Relaxed structures from a DFT study of Cr on Ga's site at the Ga core of the 90° Shockley partial in GaAs (F-43m)

They can include metastable forms and reference structures, such as a clean host or a free molecule. Learned potentials proposed many of the starting structures, and made any amorphous part.

The defect in the dipole's cell (As288CrGa287, charge +1, net moment 4 μB), relaxed in r2SCAN:
576
Lattice="19.6274 -19.6999 0.0151 21.968 19.6999 -0.0305 0 0 16.0337" pbc="T T T"
As 20.429 -16.827 0.018
Ga 22.716 -15.991 0.019
As 15.68 -13.537 0.017
As 22.617 -13.536 0.01
Ga 18.001 -12.714 0.016
As 17.971 -10.255 0.009
As 10.984 -10.248 0.033
Ga 13.32 -9.421 0.004
Ga 20.288 -9.437 0.004
As 20.329 -6.978 -0.001
Ga 29.506 -6.199 0.013
As 29.565 -3.742 0.007
Ga 3.807 -2.868 0.032
Ga 1.111 0.415 0.032
As 35.444 2.825 0.008
Ga 37.757 3.707 -0.006
As 30.603 6.11 0.035
As 16.689 6.172 -0.012
As 23.585 6.169 -0.007
Ga 18.996 6.98 -0.013
Ga 25.918 6.988 0.002
Ga 32.94 6.964 0.007
As 19.016 9.427 -0.003
As 25.957 9.45 0.003
Ga 14.429 10.204 0.019
Ga 21.317 10.26 -0.007
Ga 28.285 10.285 0.02
As 21.28 12.715 -0.007
As 28.274 12.755 0.012
Ga 16.689 13.461 -0.011
Ga 23.585 13.542 -0.005
As 23.47 15.998 -0.011
Ga 18.849 16.796 -0.015
Ga 8.622 -6.034 0.053
As 8.519 -3.566 0.105
As 3.456 -0.413 0.094
Ga 7.949 0.473 0.068
Ga 30.588 3.625 0.086
As 14.405 12.641 0.064
Ga 31.875 -3.016 0.213
As 32.431 -0.627 0.724
As 34.723 -0.619 1.745
Ga 11.01 0.597 1.674
As 12.252 -3.696 1.888
As 28.793 -0.473 1.943
Ga 24.331 0.431 1.922
As 10.885 3.003 1.926
Ga 8.685 7.028 1.946
As 16.98 -16.821 2.018
Ga 19.284 -15.988 2.022
As 19.168 -13.536 2.017
As 26.032 -13.488 1.994
Ga 14.473 -12.751 2.022
Ga 21.471 -12.714 2.013
As 14.469 -10.272 2.018
As 21.439 -10.26 2.006
As 28.301 -10.246 1.985
Ga 30.612 -9.506 1.994
Ga 9.816 -9.39 2.042
Ga 16.803 -9.446 2.018
Ga 23.737 -9.429 2.004
As 30.607 -7.081 2.001
As 16.849 -6.978 2.018
As 23.771 -6.978 1.998
As 9.836 -6.904 2.037
Ga 19.183 -6.163 2.006
Ga 26.074 -6.169 1.994
Ga 12.21 -6.132 2.009
As 19.317 -3.7 2.004
As 26.171 -3.714 1.989
Ga 35.107 -3.038 2.008
Ga 14.63 -2.942 1.969
Ga 21.651 -2.862 1.99
Ga 28.474 -2.93 2.007
As 15.078 -0.467 2.019
As 21.975 -0.413 1.97
Ga 17.441 0.406 1.98
Ga 39.273 0.428 1.978
As 4.228 2.876 2.01
As 17.689 2.859 1.982
As 24.635 2.876 1.978
Ga 34.156 3.574 2.012
Ga 20.012 3.696 1.983
Ga 27.01 3.675 1.993
Ga 6.469 3.778 1.981
Ga 13.19 3.763 2.002
As 20.118 6.149 1.993
As 27.087 6.142 2
As 34.101 6.074 2.001
As 13.246 6.193 1.983
Ga 29.436 6.947 2.045
Ga 15.555 6.963 2
Ga 22.432 6.987 1.996
As 15.57 9.401 2.017
As 22.47 9.444 2
As 29.463 9.432 2.023
Ga 17.863 10.229 2.003
Ga 24.787 10.273 2.004
As 17.828 12.677 2.005
As 24.762 12.733 2.003
Ga 20.114 13.517 1.998
Ga 27.081 13.575 2.013
As 20.001 15.971 1.989
Ga 22.281 16.812 1.991
As 21.959 19.269 1.994
Ga 32.892 -6.304 2.111
As 4.989 -3.665 2.062
Ga 7.3 -2.795 2.086
Ga 4.656 0.432 2.08
As 31.708 2.774 2.138
As 32.856 -3.874 2.237
As 7.05 -0.324 2.204
Ga 31.036 0.4 2.451
As 11.72 -0.448 3.761
Ga 11.169 -2.887 3.918
As 38.076 -0.434 3.921
Ga 27.648 0.409 3.897
Ga 35.694 0.413 3.884
As 20.434 -16.827 4.025
Ga 22.721 -15.993 4.032
As 15.676 -13.55 4.023
As 22.612 -13.543 4.018
Ga 17.998 -12.726 4.019
Ga 24.897 -12.711 4.015
As 10.982 -10.269 4.038
As 17.974 -10.268 4.015
As 24.861 -10.268 4.006
Ga 27.154 -9.469 3.995
Ga 13.317 -9.429 4.033
Ga 20.29 -9.445 4.01
As 13.347 -6.957 4.032
As 20.334 -6.987 4.004
As 27.159 -7.038 3.998
Ga 29.469 -6.332 4.005
Ga 22.644 -6.154 3.999
Ga 15.689 -6.135 4.023
Ga 8.67 -6.021 4.043
As 29.465 -3.918 3.994
As 36.236 -3.772 4.032
As 15.791 -3.66 4.021
As 22.768 -3.698 3.991
As 8.67 -3.514 4.049
Ga 3.763 -2.879 4.046
Ga 18.164 -2.869 4.001
Ga 25.08 -2.872 3.988
As 3.445 -0.421 4.029
As 18.474 -0.416 4.027
As 25.349 -0.42 3.961
Ga 1.126 0.419 4.004
Ga 14.006 0.435 4.029
Ga 20.844 0.422 3.986
As 28.148 2.831 4.02
As 14.28 2.876 3.974
As 21.14 2.87 3.985
As 35.414 2.855 4
As 7.543 3.007 4.011
Ga 16.587 3.69 3.992
Ga 23.48 3.705 3.983
Ga 37.753 3.694 3.984
Ga 9.801 3.851 3.992
As 16.673 6.138 4.002
As 23.59 6.164 3.994
As 9.827 6.266 3.951
Ga 32.94 6.941 4.016
Ga 12.129 7.011 3.993
Ga 18.978 6.961 3.997
Ga 25.923 6.988 4
As 12.128 9.437 3.998
As 19.008 9.411 4.002
As 25.967 9.456 4.004
Ga 14.436 10.19 4.031
Ga 21.307 10.249 4.004
Ga 28.299 10.298 4.018
As 21.27 12.703 4.003
As 28.301 12.78 4.013
Ga 16.688 13.477 4.017
Ga 23.573 13.53 4.004
As 23.44 15.983 4.005
Ga 18.85 16.814 3.986
Ga 30.57 3.613 4.134
As 30.595 6.097 4.077
As 14.422 12.618 4.074
Ga 31.673 -3.043 4.24
Ga 8.04 0.618 4.315
As 31.158 -0.638 4.767
Ga 10.26 0.597 5.404
As 28.854 -0.621 5.755
As 34.78 -0.482 5.932
Ga 39.25 0.415 5.936
As 10.926 2.924 5.919
As 16.956 -16.83 6.023
Ga 19.267 -16.002 6.028
As 19.159 -13.548 6.026
As 26.031 -13.496 6.031
Ga 14.513 -12.721 6.034
Ga 21.463 -12.725 6.024
As 14.495 -10.259 6.029
As 21.432 -10.27 6.016
As 28.301 -10.245 6.001
Ga 30.607 -9.485 6.021
Ga 9.819 -9.401 6.043
Ga 16.821 -9.437 6.018
Ga 23.729 -9.439 6.008
As 30.605 -7.055 6.031
As 16.866 -6.976 6.01
As 23.759 -6.991 6.005
As 9.827 -6.911 6.048
Ga 19.195 -6.159 6.006
Ga 26.061 -6.197 6.002
Ga 12.179 -6.083 6.032
As 26.134 -3.752 5.999
As 4.994 -3.703 6.034
As 19.326 -3.701 5.991
As 12.225 -3.592 6.033
Ga 28.432 -3.025 5.978
Ga 21.658 -2.864 5.993
Ga 35.08 -2.946 6.019
Ga 7.304 -2.825 6.043
Ga 14.632 -2.809 6.038
As 21.969 -0.415 5.983
Ga 17.306 0.415 6.04
Ga 24.296 0.442 5.977
As 4.218 2.876 6.027
As 17.691 2.858 5.996
As 24.614 2.885 5.996
Ga 13.209 3.729 5.985
Ga 20.011 3.689 5.99
Ga 26.974 3.702 5.995
Ga 34.234 3.688 6.043
Ga 6.472 3.765 6.041
As 20.119 6.146 6
As 34.154 6.149 6.02
As 13.25 6.17 5.984
As 27.074 6.161 6.013
Ga 8.689 7.023 5.976
Ga 15.551 6.961 6.011
Ga 22.433 6.978 5.999
As 15.573 9.4 6.032
As 22.467 9.434 6.005
As 29.456 9.449 6.031
Ga 17.868 10.22 6.008
Ga 24.784 10.257 6.009
As 17.839 12.664 6.009
As 24.751 12.715 6.008
Ga 20.117 13.527 6.006
Ga 27.067 13.543 6.012
As 20 15.984 5.998
Ga 22.281 16.822 6.006
As 21.976 19.282 5.976
Ga 32.9 -6.292 6.088
As 6.736 -0.411 6.115
Ga 4.457 0.413 6.073
Ga 29.42 6.973 6.053
As 32.868 -3.858 6.17
As 14.909 -0.348 6.152
As 31.907 2.823 6.154
Ga 32.553 0.442 6.461
As 10.171 -0.403 7.681
Ga 10.813 -2.794 7.936
As 25.508 -0.416 7.917
Ga 27.902 0.423 7.887
Ga 35.932 0.389 7.889
Ga 9.853 3.78 7.936
As 20.422 -16.83 8.036
Ga 22.708 -15.995 8.037
As 15.682 -13.544 8.04
As 22.615 -13.539 8.028
Ga 18.002 -12.72 8.032
Ga 24.892 -12.671 8.02
As 17.976 -10.262 8.024
As 24.874 -10.228 8.014
Ga 13.318 -9.428 8.029
Ga 20.292 -9.44 8.02
Ga 27.174 -9.421 8.001
As 13.362 -6.954 8.013
As 20.335 -6.981 8.012
As 27.201 -6.978 8.01
Ga 15.709 -6.153 8.011
Ga 22.648 -6.15 8.009
Ga 29.507 -6.199 8.028
As 36.226 -3.797 8.007
As 15.84 -3.693 7.989
As 22.779 -3.69 7.996
As 29.565 -3.742 8.023
Ga 18.198 -2.876 7.996
Ga 25.094 -2.858 7.997
As 18.534 -0.429 7.976
As 38.229 -0.439 7.976
Ga 20.855 0.424 7.974
As 35.443 2.824 8.027
As 7.616 2.88 8.01
As 21.142 2.872 7.996
As 28.184 2.861 7.978
As 14.358 2.996 7.994
Ga 23.474 3.713 8
Ga 37.757 3.702 8.015
Ga 16.639 3.755 7.999
As 9.831 6.212 7.961
As 16.71 6.187 8.011
As 23.582 6.166 8.009
Ga 12.127 6.989 7.986
Ga 19.005 6.994 8.006
Ga 25.913 6.98 8.018
Ga 32.94 6.958 8.025
As 12.13 9.415 7.997
As 19.024 9.438 8.015
As 25.948 9.439 8.019
Ga 14.428 10.206 8.036
Ga 21.322 10.266 8.01
Ga 28.276 10.262 8.037
As 21.282 12.719 8.011
As 28.249 12.726 8.026
Ga 16.689 13.463 8.007
Ga 23.586 13.543 8.014
As 23.474 15.997 8.008
Ga 18.847 16.797 8.005
As 10.982 -10.254 8.052
Ga 8.601 -6.123 8.056
As 8.502 -3.665 8.066
Ga 3.813 -2.87 8.053
As 3.443 -0.419 8.114
Ga 1.101 0.412 8.051
Ga 7.883 0.397 8.098
Ga 30.587 3.624 8.102
As 30.601 6.108 8.052
As 14.404 12.643 8.081
Ga 31.875 -3.015 8.23
Ga 13.869 0.615 8.249
As 32.431 -0.626 8.742
Ga 11.638 0.613 9.326
As 34.723 -0.618 9.763
As 12.25 -3.567 9.88
Ga 24.342 0.434 9.929
As 10.963 2.938 9.911
As 16.981 -16.823 10.038
Ga 19.283 -15.989 10.041
As 19.169 -13.538 10.035
As 26.035 -13.498 10.005
Ga 14.472 -12.75 10.042
Ga 21.471 -12.714 10.03
As 14.47 -10.269 10.038
As 21.44 -10.26 10.023
As 28.299 -10.242 9.997
Ga 30.61 -9.502 10.01
Ga 16.807 -9.449 10.027
Ga 23.737 -9.426 10.02
As 30.606 -7.077 10.019
As 16.857 -6.983 10.02
As 23.771 -6.974 10.015
Ga 19.189 -6.164 10.014
Ga 26.074 -6.165 10.012
Ga 12.188 -6.054 9.981
As 19.337 -3.703 9.997
As 26.169 -3.709 10.006
Ga 35.105 -3.037 10.027
Ga 21.665 -2.859 9.996
Ga 28.474 -2.929 10.023
Ga 14.692 -2.826 9.972
As 28.789 -0.471 9.958
As 15.223 -0.41 10.009
As 21.994 -0.41 9.964
Ga 17.509 0.413 10.005
Ga 39.277 0.426 10.001
As 4.226 2.871 10.024
As 17.722 2.868 9.997
As 24.639 2.88 9.993
Ga 34.155 3.576 10.031
Ga 20.026 3.704 10.004
Ga 27.012 3.678 10.01
Ga 6.473 3.762 9.979
Ga 13.201 3.83 9.961
As 27.09 6.146 10.017
As 34.1 6.076 10.022
As 13.268 6.244 10.005
As 20.131 6.157 10.009
Ga 8.685 7.031 9.951
Ga 15.573 6.99 10.013
Ga 22.44 6.993 10.014
As 15.582 9.422 10.035
As 22.475 9.449 10.017
As 29.467 9.438 10.042
Ga 17.873 10.243 10.02
Ga 24.792 10.276 10.023
As 17.834 12.688 10.023
As 24.766 12.735 10.022
Ga 20.12 13.524 10.017
Ga 27.087 13.571 10.037
As 20.006 15.976 10.007
Ga 22.287 16.814 10.01
As 21.966 19.271 10.021
Ga 9.823 -9.383 10.062
As 9.835 -6.892 10.057
Ga 32.891 -6.302 10.128
As 5.033 -3.668 10.066
Ga 7.361 -2.801 10.127
Ga 4.638 0.423 10.101
Ga 29.439 6.952 10.063
As 7.019 -0.345 10.241
As 31.706 2.775 10.156
As 32.854 -3.873 10.255
Ga 31.033 0.401 10.468
As 11.764 -0.351 11.658
As 38.076 -0.433 11.94
Ga 27.647 0.411 11.914
Ga 35.694 0.414 11.901
As 14.297 2.88 11.939
Ga 9.825 3.843 11.911
As 9.832 6.264 11.945
As 20.436 -16.827 12.044
Ga 22.723 -15.993 12.044
As 15.677 -13.548 12.04
As 22.614 -13.543 12.034
Ga 17.999 -12.723 12.036
Ga 24.898 -12.71 12.02
As 17.974 -10.265 12.03
As 24.861 -10.266 12.02
Ga 27.154 -9.468 12.009
Ga 13.31 -9.386 12.033
Ga 20.29 -9.443 12.026
As 20.333 -6.985 12.019
As 27.158 -7.037 12.016
As 13.335 -6.897 12.018
Ga 29.468 -6.331 12.023
Ga 22.643 -6.15 12.016
Ga 15.699 -6.138 12.017
As 29.462 -3.917 12.013
As 36.237 -3.77 12.05
As 15.848 -3.677 11.981
As 22.767 -3.694 12.007
Ga 18.208 -2.873 11.997
Ga 25.079 -2.868 12.006
Ga 11.25 -2.765 11.973
As 18.589 -0.427 12.013
As 25.347 -0.415 11.979
Ga 1.137 0.42 12.033
Ga 14.06 0.42 11.964
Ga 20.919 0.426 12.003
As 28.149 2.834 12.038
As 21.161 2.878 12.004
As 35.415 2.856 12.018
As 7.557 3.01 12.008
Ga 16.592 3.695 11.989
Ga 23.494 3.713 12.003
Ga 37.754 3.695 12.003
As 16.685 6.145 12.013
As 23.6 6.172 12.013
Ga 12.127 7.028 12
Ga 18.986 6.968 12.011
Ga 25.932 6.998 12.019
Ga 32.942 6.955 12.036
As 19.014 9.417 12.018
As 12.127 9.451 12.017
As 25.976 9.466 12.023
Ga 14.438 10.197 12.046
Ga 21.313 10.255 12.021
Ga 28.309 10.313 12.039
As 21.277 12.709 12.02
As 28.319 12.797 12.035
Ga 16.69 13.481 12.034
Ga 23.58 13.535 12.023
As 23.46 15.989 12.016
Ga 18.852 16.816 12.003
As 10.984 -10.25 12.062
Ga 8.69 -5.986 12.075
As 8.728 -3.479 12.096
Ga 3.792 -2.878 12.058
As 3.461 -0.42 12.067
As 30.598 6.105 12.096
As 14.423 12.624 12.091
Ga 30.571 3.619 12.151
Ga 31.67 -3.042 12.258
Ga 8.053 0.621 12.309
As 31.154 -0.637 12.785
Ga 10.313 0.694 13.301
As 28.851 -0.62 13.773
As 34.777 -0.482 13.948
As 10.915 2.993 13.897
Ga 13.198 3.744 13.906
As 16.959 -16.829 14.041
Ga 19.27 -15.999 14.045
As 19.159 -13.544 14.044
As 26.033 -13.485 14.04
Ga 14.51 -12.706 14.043
Ga 21.464 -12.722 14.039
As 21.43 -10.267 14.033
As 14.489 -10.241 14.03
As 28.304 -10.247 14.014
Ga 30.608 -9.482 14.04
Ga 16.819 -9.433 14.032
Ga 23.728 -9.439 14.023
As 16.862 -6.974 14.02
As 23.756 -6.99 14.023
Ga 19.193 -6.161 14.022
Ga 26.059 -6.197 14.021
Ga 12.207 -5.999 14.042
As 26.129 -3.752 14.019
As 19.331 -3.702 14.011
Ga 28.428 -3.024 13.997
Ga 14.698 -2.906 14.001
Ga 21.663 -2.863 14.015
Ga 35.08 -2.946 14.036
As 15.103 -0.442 13.991
As 21.991 -0.414 14.02
Ga 17.464 0.42 14.003
Ga 24.31 0.445 14.007
Ga 39.251 0.417 13.954
As 4.225 2.882 14.039
As 17.703 2.869 14
As 24.622 2.889 14.017
Ga 20.026 3.699 14.007
Ga 26.98 3.709 14.015
Ga 6.474 3.781 14.027
As 13.255 6.18 13.991
As 20.125 6.153 14.015
As 27.082 6.17 14.031
As 34.155 6.154 14.036
Ga 8.693 7.02 13.971
Ga 15.555 6.968 14.012
Ga 22.44 6.985 14.017
As 15.575 9.404 14.047
As 22.473 9.44 14.023
Ga 17.87 10.222 14.022
Ga 24.791 10.265 14.027
As 17.841 12.666 14.026
As 24.761 12.723 14.026
Ga 20.119 13.528 14.021
Ga 27.08 13.558 14.034
As 20.006 15.985 14.011
Ga 22.288 16.823 14.017
As 21.977 19.283 13.996
Ga 9.828 -9.359 14.068
As 30.604 -7.053 14.05
As 9.852 -6.86 14.08
Ga 32.9 -6.291 14.105
As 5.008 -3.688 14.052
As 12.315 -3.515 14.053
Ga 7.33 -2.823 14.102
As 6.794 -0.397 14.144
Ga 4.499 0.425 14.103
Ga 34.235 3.692 14.06
Ga 29.427 6.988 14.072
As 29.468 9.468 14.051
As 32.868 -3.858 14.187
As 31.908 2.825 14.17
Ga 32.551 0.443 14.477
As 10.277 -0.357 15.614
As 25.509 -0.417 15.947
Ga 27.903 0.423 15.909
Ga 35.93 0.39 15.903
Ga 9.827 3.811 15.915
Ga 24.894 -12.669 16.034
As 24.874 -10.228 16.03
Ga 27.176 -9.428 16.018
As 13.36 -6.953 16.022
As 27.201 -6.983 16.027
Ga 15.709 -6.167 16.033
Ga 22.644 -6.152 16.029
As 36.228 -3.798 16.022
As 15.85 -3.707 16.016
As 22.771 -3.691 16.023
Ga 18.201 -2.889 16.021
Ga 25.089 -2.859 16.019
Cr 10.883 -2.744 16.01
As 18.538 -0.437 16.014
As 38.225 -0.44 15.99
Ga 20.863 0.424 16.009
Ga 14.447 0.625 16.018
As 7.596 2.924 16.022
As 21.142 2.872 16.016
As 28.186 2.861 15.996
As 14.283 3.006 15.983
Ga 16.632 3.736 16.006
Ga 23.477 3.716 16.019
As 9.828 6.233 15.976
Ga 12.129 6.982 15.996
As 12.133 9.409 16.015
